Relaxed structures: P63/mmc Zr(0001) on Cmcm YGe(111)

7 cells of Zr(0001) on 2 of YGe(111), with [1-100] along [1-10]; the film is strained by +3.1% and −1.6% in the plane and −0.6% along its normal. The learned potential PET-MAD placed the film on the substrate, for up to three pairs of terminations. DFT then relaxed up to 6 Å on each side of the interface, with the rest of the substrate held and the rest of the film rigid, and the same atoms of each slab alone.

The interface (Ge20Y20Zr35), relaxed in r2SCAN+rVV10:
75
Lattice="5.7545 0 0 -2.5766 11.1899 0 0 0 38.4" pbc="T T F"
Ge 4.675 0.444 6.928
Ge 0.51 6.039 6.928
Y 0.297 3.143 7.178
Y 1.886 8.738 7.178
Ge 3.187 2.414 7.741
Y 3.339 5.412 7.743
Ge -0.979 8.009 7.741
Y -0.827 11.007 7.743
Ge 4.79 3.333 9.781
Ge 0.624 8.928 9.781
Y 4.556 0.382 9.911
Y 0.39 5.977 9.911
Y 1.802 2.559 10.518
Y 3.391 8.154 10.518
Ge 3.139 5.21 10.668
Ge -1.027 10.805 10.668
Ge 3.223 0.515 12.549
Ge -0.943 6.11 12.549
Y 4.551 3.161 12.7
Y 0.386 8.756 12.7
Y 1.805 5.33 13.324
Y -2.361 10.925 13.324
Ge 1.544 2.381 13.474
Ge 3.133 7.976 13.474
Ge 3.218 3.287 15.354
Ge -0.907 8.868 15.382
Y 2.946 0.342 15.525
Y -1.187 5.948 15.482
Y 0.188 2.509 16.137
Ge 1.568 5.14 16.209
Y 1.834 8.11 16.19
Ge 3.149 10.742 16.251
Ge 3.27 6.085 18.123
Ge 1.564 0.5 18.228
Y 2.879 3.156 18.317
Y -1.077 8.72 18.406
Y 0.289 5.388 18.75
Y 1.801 10.98 18.781
Ge -0.088 2.477 19.155
Ge 1.816 7.987 19.294
Zr 3.312 5.604 20.954
Zr 1.021 0.566 21.088
Zr 3.779 2.211 21.323
Zr 0.883 3.805 21.522
Zr 0.491 6.954 21.519
Zr 3.577 8.657 21.53
Zr 0.923 10.118 21.656
Zr 4.71 0.655 23.824
Zr 4.554 3.816 23.818
Zr 1.822 2.038 23.852
Zr 1.832 5.386 23.931
Zr -1.092 6.899 23.942
Zr -1.03 10.145 23.928
Zr 1.807 8.515 23.997
Zr 0.609 0.623 26.462
Zr 3.529 2.221 26.462
Zr 0.695 3.82 26.462
Zr 3.615 5.418 26.462
Zr 0.781 7.017 26.462
Zr 3.701 8.615 26.462
Zr 0.867 10.214 26.462
Zr 4.516 0.581 29.057
Zr 1.681 2.179 29.057
Zr 4.602 3.778 29.057
Zr 1.767 5.376 29.057
Zr -1.067 6.975 29.057
Zr 1.853 8.573 29.057
Zr -0.981 10.172 29.057
Zr 0.622 0.629 31.472
Zr 3.542 2.228 31.472
Zr 0.707 3.826 31.472
Zr 3.628 5.425 31.472
Zr 0.793 7.024 31.472
Zr 3.713 8.622 31.472
Zr 0.879 10.221 31.472

The strained slab of P63/mmc Zr(0001) alone (Zr35), relaxed in r2SCAN+rVV10:
35
Lattice="5.7545 0 0 -2.5766 11.1899 0 0 0 23.04" pbc="T T F"
Zr 0.64 0.542 6.515
Zr 3.56 2.14 6.515
Zr 0.726 3.739 6.515
Zr 3.646 5.337 6.515
Zr 0.812 6.936 6.515
Zr 3.732 8.534 6.515
Zr 0.897 10.133 6.515
Zr 4.574 0.477 8.907
Zr 1.74 2.076 8.907
Zr 4.66 3.674 8.907
Zr 1.826 5.273 8.907
Zr -1.008 6.872 8.907
Zr 1.912 8.47 8.907
Zr -0.923 10.069 8.907
Zr 0.642 0.542 11.516
Zr 3.562 2.141 11.516
Zr 0.728 3.739 11.516
Zr 3.648 5.338 11.516
Zr 0.814 6.936 11.516
Zr 3.734 8.535 11.516
Zr 0.9 10.133 11.516
Zr 4.549 0.5 14.111
Zr 1.714 2.099 14.111
Zr 4.635 3.697 14.111
Zr 1.8 5.296 14.111
Zr -1.034 6.895 14.111
Zr 1.886 8.493 14.111
Zr -0.948 10.092 14.111
Zr 0.654 0.549 16.526
Zr 3.575 2.147 16.526
Zr 0.74 3.746 16.526
Zr 3.66 5.345 16.526
Zr 0.826 6.943 16.526
Zr 3.746 8.542 16.526
Zr 0.912 10.14 16.526
